Relaxed structures: TaNbGe

Films of TaNbGe with (001) faces were cut to different thicknesses. Each has the bulk's composition, and bare surfaces. Indices refer to the conventional cell of the ordered crystal (Pnma). The in-plane lattice was held at the bulk's, and all atoms relaxed.

TaNbGe (Pnma), relaxed in PBEsol:
{"group": "Pnma", "cell": {"a": 6.772, "b": 3.509, "c": 8.438}, "sites": [["Ge", "4c", 0.2458, 0.25, 0.6396], ["Nb", "4c", 0.0467, 0.25, 0.3275], ["Ta", "4c", 0.1376, 0.25, 0.9361]]}

TaNbGe (Pnma), relaxed in r2SCAN+SOC:
{"group": "Pnma", "cell": {"a": 6.8, "b": 3.544, "c": 8.472}, "sites": [["Ge", "4c", 0.2465, 0.25, 0.6394], ["Nb", "4c", 0.0465, 0.25, 0.3272], ["Ta", "4c", 0.1384, 0.25, 0.9364]]}

The (001) surface of TaNbGe (Pnma), 4.2 Å film, relaxed in r2SCAN:
6
Lattice="6.8007 0 0 0 3.5415 0 0 0 15.9112" pbc="T T F"
Ge 5.057 0.885 6.612
Nb 3.093 2.656 6.852
Ta 0.945 0.885 7.457
Ta 5.855 2.656 8.454
Nb 3.708 0.885 9.059
Ge 1.744 2.656 9.3

The (001) surface of TaNbGe (Pnma), 4.2 Å film, relaxed in PBEsol:
6
Lattice="6.7717 0 0 0 3.509 0 0 0 15.9112" pbc="T T F"
Ge 5.051 0.877 6.581
Nb 3.071 2.632 6.896
Ta 0.934 0.877 7.462
Ta 5.838 2.632 8.45
Nb 3.701 0.877 9.015
Ge 1.72 2.632 9.33

The (001) surface of TaNbGe (Pnma), 4.2 Å film, relaxed in r2SCAN+SOC:
6
Lattice="6.7995 0 0 0 3.5443 0 0 0 15.9112" pbc="T T F"
Ge 5.066 0.886 6.612
Nb 3.101 2.658 6.858
Ta 0.945 0.886 7.454
Ta 5.855 2.658 8.458
Nb 3.699 0.886 9.053
Ge 1.734 2.658 9.299

The (001) surface of TaNbGe (Pnma), 8.4 Å film, relaxed in r2SCAN:
12
Lattice="6.8007 0 0 0 3.5415 0 0 0 20.1303" pbc="T T F"
Ge 5.011 0.885 6.649
Nb 3.112 2.656 6.914
Ta 0.981 0.885 7.405
Ta 5.874 2.656 8.401
Ge 1.701 2.656 9.194
Nb 3.725 0.885 9.399
Nb 0.324 0.885 10.731
Ge 5.101 2.656 10.936
Ta 2.473 2.656 11.729
Ta 4.381 0.885 12.725
Nb 6.512 2.656 13.216
Ge 1.61 0.885 13.481

The (001) surface of TaNbGe (Pnma), 8.4 Å film, relaxed in PBEsol:
12
Lattice="6.7717 0 0 0 3.509 0 0 0 20.1303" pbc="T T F"
Ge 4.991 0.877 6.638
Nb 3.091 2.632 6.942
Ta 0.974 0.877 7.423
Ta 5.852 2.632 8.408
Ge 1.697 2.632 9.206
Nb 3.711 0.877 9.397
Nb 0.325 0.877 10.733
Ge 5.083 2.632 10.925
Ta 2.466 2.632 11.723
Ta 4.359 0.877 12.707
Nb 6.477 2.632 13.189
Ge 1.605 0.877 13.492

The (001) surface of TaNbGe (Pnma), 8.4 Å film, relaxed in r2SCAN+SOC:
12
Lattice="6.7995 0 0 0 3.5443 0 0 0 20.1303" pbc="T T F"
Ge 5.014 0.886 6.655
Nb 3.115 2.658 6.914
Ta 0.983 0.886 7.405
Ta 5.87 2.658 8.405
Ge 1.697 2.658 9.193
Nb 3.719 0.886 9.401
Nb 0.32 0.886 10.729
Ge 5.097 2.658 10.937
Ta 2.47 2.658 11.726
Ta 4.383 0.886 12.725
Nb 6.515 2.658 13.216
Ge 1.614 0.886 13.476

The (001) surface of TaNbGe (Pnma), 12.7 Å film, relaxed in r2SCAN:
18
Lattice="6.8007 0 0 0 3.5415 0 0 0 24.3495" pbc="T T F"
Ge 4.98 0.885 6.649
Nb 3.081 2.656 6.896
Ta 0.938 0.885 7.396
Ta 5.84 2.656 8.402
Ge 1.672 2.656 9.158
Nb 3.691 0.885 9.38
Nb 0.306 0.885 10.694
Ge 5.108 2.656 10.949
Ta 2.448 2.656 11.657
Ta 4.353 0.885 12.693
Ge 1.692 0.885 13.401
Nb 6.495 2.656 13.655
Nb 3.11 2.656 14.969
Ge 5.129 0.885 15.191
Ta 0.961 0.885 15.948
Ta 5.862 2.656 16.954
Nb 3.72 0.885 17.453
Ge 1.821 2.656 17.701

The (001) surface of TaNbGe (Pnma), 12.7 Å film, relaxed in PBEsol:
18
Lattice="6.7717 0 0 0 3.509 0 0 0 24.3495" pbc="T T F"
Ge 4.955 0.877 6.64
Nb 3.055 2.632 6.936
Ta 0.922 0.877 7.424
Ta 5.807 2.632 8.417
Ge 1.658 2.632 9.181
Nb 3.676 0.877 9.393
Nb 0.3 0.877 10.715
Ge 5.089 2.632 10.951
Ta 2.443 2.632 11.658
Ta 4.329 0.877 12.692
Ge 1.682 0.877 13.398
Nb 6.471 2.632 13.634
Nb 3.096 2.632 14.956
Ge 5.114 0.877 15.169
Ta 0.965 0.877 15.933
Ta 5.85 2.632 16.926
Nb 3.717 0.877 17.414
Ge 1.817 2.632 17.709

The (001) surface of TaNbGe (Pnma), 12.7 Å film, relaxed in r2SCAN+SOC:
18
Lattice="6.7995 0 0 0 3.5443 0 0 0 24.3495" pbc="T T F"
Ge 4.988 0.886 6.657
Nb 3.089 2.658 6.898
Ta 0.945 0.886 7.396
Ta 5.841 2.658 8.408
Ge 1.673 2.658 9.158
Nb 3.691 0.886 9.383
Nb 0.305 0.886 10.694
Ge 5.107 2.658 10.952
Ta 2.446 2.658 11.656
Ta 4.353 0.886 12.693
Ge 1.692 0.886 13.397
Nb 6.495 2.658 13.655
Nb 3.109 2.658 14.966
Ge 5.127 0.886 15.191
Ta 0.959 0.886 15.942
Ta 5.854 2.658 16.954
Nb 3.71 0.886 17.451
Ge 1.812 2.658 17.692

The (001) surface of TaNbGe (Pnma), 16.9 Å film, relaxed in r2SCAN:
24
Lattice="6.8007 0 0 0 3.5415 0 0 0 28.5686" pbc="T T F"
Ge 4.998 0.885 6.64
Nb 3.1 2.656 6.888
Ta 0.956 0.885 7.385
Ta 5.857 2.656 8.391
Ge 1.687 2.656 9.147
Nb 3.712 0.885 9.369
Nb 0.325 0.885 10.701
Ge 5.129 2.656 10.944
Ta 2.474 2.656 11.637
Ta 4.362 0.885 12.696
Ge 1.697 0.885 13.356
Nb 6.508 2.656 13.639
Nb 3.107 2.656 14.929
Ge 5.097 0.885 15.213
Ta 0.961 0.885 15.873
Ta 5.874 2.656 16.931
Ge 1.729 2.656 17.625
Nb 3.725 0.885 17.868
Nb 0.312 0.885 19.2
Ge 5.087 2.656 19.421
Ta 2.457 2.656 20.178
Ta 4.356 0.885 21.183
Nb 6.5 2.656 21.68
Ge 1.598 0.885 21.929

The (001) surface of TaNbGe (Pnma), 16.9 Å film, relaxed in PBEsol:
24
Lattice="6.7717 0 0 0 3.509 0 0 0 28.5686" pbc="T T F"
Ge 4.976 0.877 6.638
Nb 3.076 2.632 6.935
Ta 0.943 0.877 7.424
Ta 5.827 2.632 8.415
Ge 1.678 2.632 9.179
Nb 3.703 0.877 9.393
Nb 0.325 0.877 10.729
Ge 5.113 2.632 10.955
Ta 2.47 2.632 11.65
Ta 4.345 0.877 12.704
Ge 1.692 0.877 13.365
Nb 6.484 2.632 13.637
Nb 3.098 2.632 14.932
Ge 5.078 0.877 15.204
Ta 0.959 0.877 15.864
Ta 5.856 2.632 16.919
Ge 1.727 2.632 17.613
Nb 3.71 0.877 17.84
Nb 0.317 0.877 19.176
Ge 5.063 2.632 19.389
Ta 2.441 2.632 20.153
Ta 4.329 0.877 21.145
Nb 6.462 2.632 21.633
Ge 1.59 0.877 21.931

The (001) surface of TaNbGe (Pnma), 16.9 Å film, relaxed in r2SCAN+SOC:
24
Lattice="6.7995 0 0 0 3.5443 0 0 0 28.5686" pbc="T T F"
Ge 5.004 0.886 6.65
Nb 3.106 2.658 6.892
Ta 0.961 0.886 7.387
Ta 5.856 2.658 8.399
Ge 1.686 2.658 9.149
Nb 3.71 0.886 9.375
Nb 0.321 0.886 10.7
Ge 5.125 2.658 10.95
Ta 2.469 2.658 11.639
Ta 4.359 0.886 12.698
Ge 1.694 0.886 13.355
Nb 6.504 2.658 13.641
Nb 3.105 2.658 14.927
Ge 5.094 0.886 15.214
Ta 0.959 0.886 15.871
Ta 5.869 2.658 16.93
Ge 1.725 2.658 17.619
Nb 3.721 0.886 17.868
Nb 0.311 0.886 19.194
Ge 5.086 2.658 19.419
Ta 2.457 2.658 20.169
Ta 4.36 0.886 21.181
Nb 6.506 2.658 21.677
Ge 1.605 0.886 21.919
